Relaxed surfaces of DyNi4P3 (P4/mmm)

Miller indices refer to the conventional cell with roughly a = 3.8 Å, c = 7.3 Å. A slab's termination, or an adsorbate's site, needn't be the most stable one. Unless it was free, the lattice is the bulk crystal's, which may come from another functional.

A (102) slab (3 Dy, 12 Ni and 9 P atoms), relaxed in RPBE:
24
Lattice="3.8591 0 0 0 10.6488 0 0 0 22.5414" pbc="T T F"
Ni 1.93 1.465 8.07
P 1.93 9.893 8.061
Ni 0 4.733 8.514
P 0 2.45 8.641
Dy 0 7.855 8.606
P 1.93 5.735 8.863
Ni 0 0.127 8.964
Ni 1.93 3.467 9.539
Ni 1.93 9.511 10.305
P 1.93 7.271 10.773
Ni 0 2.032 10.879
Dy 0 5.055 11.271
P 0 10.379 11.271
Ni 0 8.077 11.663
P 1.93 2.838 11.768
Ni 1.93 0.598 12.236
Ni 1.93 6.642 13.002
Ni 0 9.983 13.578
P 1.93 4.374 13.678
Dy 0 2.254 13.936
P 0 7.659 13.901
Ni 0 5.376 14.028
P 1.93 0.216 14.481
Ni 1.93 8.644 14.471

A (102) slab with C added as an adsorbate (1 C, 6 Dy, 24 Ni and 18 P atoms), relaxed in RPBE with the first 26 atoms held:
49
Lattice="7.7182 0 0 0 10.6488 0 0 0 22.5414" pbc="T T F"
Ni 1.93 1.465 6.82
Ni 5.789 1.465 6.82
P 1.93 9.893 6.811
P 5.789 9.893 6.811
Ni 0 4.733 7.264
Ni 3.859 4.733 7.264
P 0 2.45 7.391
P 3.859 2.45 7.391
Dy 0 7.855 7.356
Dy 3.859 7.855 7.356
P 1.93 5.735 7.613
P 5.789 5.735 7.613
Ni 0 0.127 7.714
Ni 3.859 0.127 7.714
Ni 1.93 3.467 8.289
Ni 5.789 3.467 8.289
Ni 1.93 9.511 9.055
Ni 5.789 9.511 9.055
P 1.93 7.271 9.523
P 5.789 7.271 9.523
Ni 0 2.032 9.629
Ni 3.859 2.032 9.629
Dy 0 5.055 10.021
Dy 3.859 5.055 10.021
P 0 10.379 10.021
P 3.859 10.379 10.021
Ni 0.002 8.069 10.409
Ni 3.859 8.083 10.436
P 1.934 2.841 10.519
P 5.788 2.836 10.51
Ni 1.941 0.589 11.029
Ni 5.775 0.592 10.992
Ni 5.802 6.628 11.741
Ni 1.947 6.688 11.798
Ni 0.018 9.979 12.275
P 5.801 4.349 12.424
Ni 3.87 10.014 12.382
P 1.944 4.358 12.45
Dy 0.012 2.224 12.658
Dy 3.87 2.23 12.691
P 0.016 7.641 12.658
P 3.883 7.646 12.671
C 1.75 0.041 12.847
Ni 0.013 5.355 12.761
Ni 3.874 5.364 12.77
P 5.84 0.213 13.247
Ni 5.821 8.65 13.178
Ni 1.938 8.728 13.252
P 2.668 0.07 14.33

A (102) slab with C added as an adsorbate (1 C, 6 Dy, 24 Ni and 18 P atoms), relaxed in RPBE with the first 26 atoms held:
49
Lattice="7.7182 0 0 0 10.6488 0 0 0 22.5414" pbc="T T F"
Ni 1.93 1.465 6.82
Ni 5.789 1.465 6.82
P 1.93 9.893 6.811
P 5.789 9.893 6.811
Ni 0 4.733 7.264
Ni 3.859 4.733 7.264
P 0 2.45 7.391
P 3.859 2.45 7.391
Dy 0 7.855 7.356
Dy 3.859 7.855 7.356
P 1.93 5.735 7.613
P 5.789 5.735 7.613
Ni 0 0.127 7.714
Ni 3.859 0.127 7.714
Ni 1.93 3.467 8.289
Ni 5.789 3.467 8.289
Ni 1.93 9.511 9.055
Ni 5.789 9.511 9.055
P 1.93 7.271 9.523
P 5.789 7.271 9.523
Ni 0 2.032 9.629
Ni 3.859 2.032 9.629
Dy 0 5.055 10.021
Dy 3.859 5.055 10.021
P 0 10.379 10.021
P 3.859 10.379 10.021
Ni 3.872 8.071 10.4
Ni 7.705 8.071 10.4
P 5.789 2.848 10.518
P 1.93 2.853 10.544
Ni 1.93 0.624 10.99
Ni 5.789 0.603 10.971
Ni 5.789 6.657 11.709
Ni 1.93 6.675 11.753
P 5.789 4.437 12.296
Ni 0.038 9.97 12.284
Ni 3.821 9.97 12.284
P 1.93 4.407 12.417
P 0.024 7.675 12.646
P 3.835 7.675 12.646
Ni 3.865 5.411 12.766
Ni 7.713 5.411 12.766
Dy 3.92 2.298 12.854
Dy 7.657 2.298 12.854
P 5.789 0.104 13.227
P 1.93 0.231 13.239
Ni 5.789 8.601 13.197
Ni 1.93 8.657 13.274
C 5.789 1.545 14.102

A (102) slab (6 Dy, 24 Ni and 18 P atoms), relaxed in RPBE with the first 26 atoms held:
48
Lattice="7.7182 0 0 0 10.6488 0 0 0 22.5414" pbc="T T F"
Ni 1.93 1.465 6.82
Ni 5.789 1.465 6.82
P 1.93 9.893 6.811
P 5.789 9.893 6.811
Ni 0 4.733 7.264
Ni 3.859 4.733 7.264
P 0 2.45 7.391
P 3.859 2.45 7.391
Dy 0 7.855 7.356
Dy 3.859 7.855 7.356
P 1.93 5.735 7.613
P 5.789 5.735 7.613
Ni 0 0.127 7.714
Ni 3.859 0.127 7.714
Ni 1.93 3.467 8.289
Ni 5.789 3.467 8.289
Ni 1.93 9.511 9.055
Ni 5.789 9.511 9.055
P 1.93 7.271 9.523
P 5.789 7.271 9.523
Ni 0 2.032 9.629
Ni 3.859 2.032 9.629
Dy 0 5.055 10.021
Dy 3.859 5.055 10.021
P 0 10.379 10.021
P 3.859 10.379 10.021
Ni 0 8.076 10.412
Ni 3.859 8.077 10.413
P 1.929 2.836 10.514
P 5.789 2.835 10.514
Ni 1.929 0.598 10.987
Ni 5.789 0.597 10.988
Ni 1.93 6.64 11.748
Ni 5.788 6.642 11.747
Ni 0 9.981 12.328
Ni 3.859 9.981 12.329
P 1.929 4.372 12.43
P 5.789 4.369 12.426
P 0 7.657 12.649
P 3.859 7.656 12.649
Dy 0 2.253 12.683
Dy 3.858 2.253 12.68
Ni 3.86 5.373 12.773
Ni 7.717 5.375 12.772
P 1.929 0.215 13.231
P 5.789 0.216 13.232
Ni 1.93 8.642 13.221
Ni 5.789 8.642 13.222
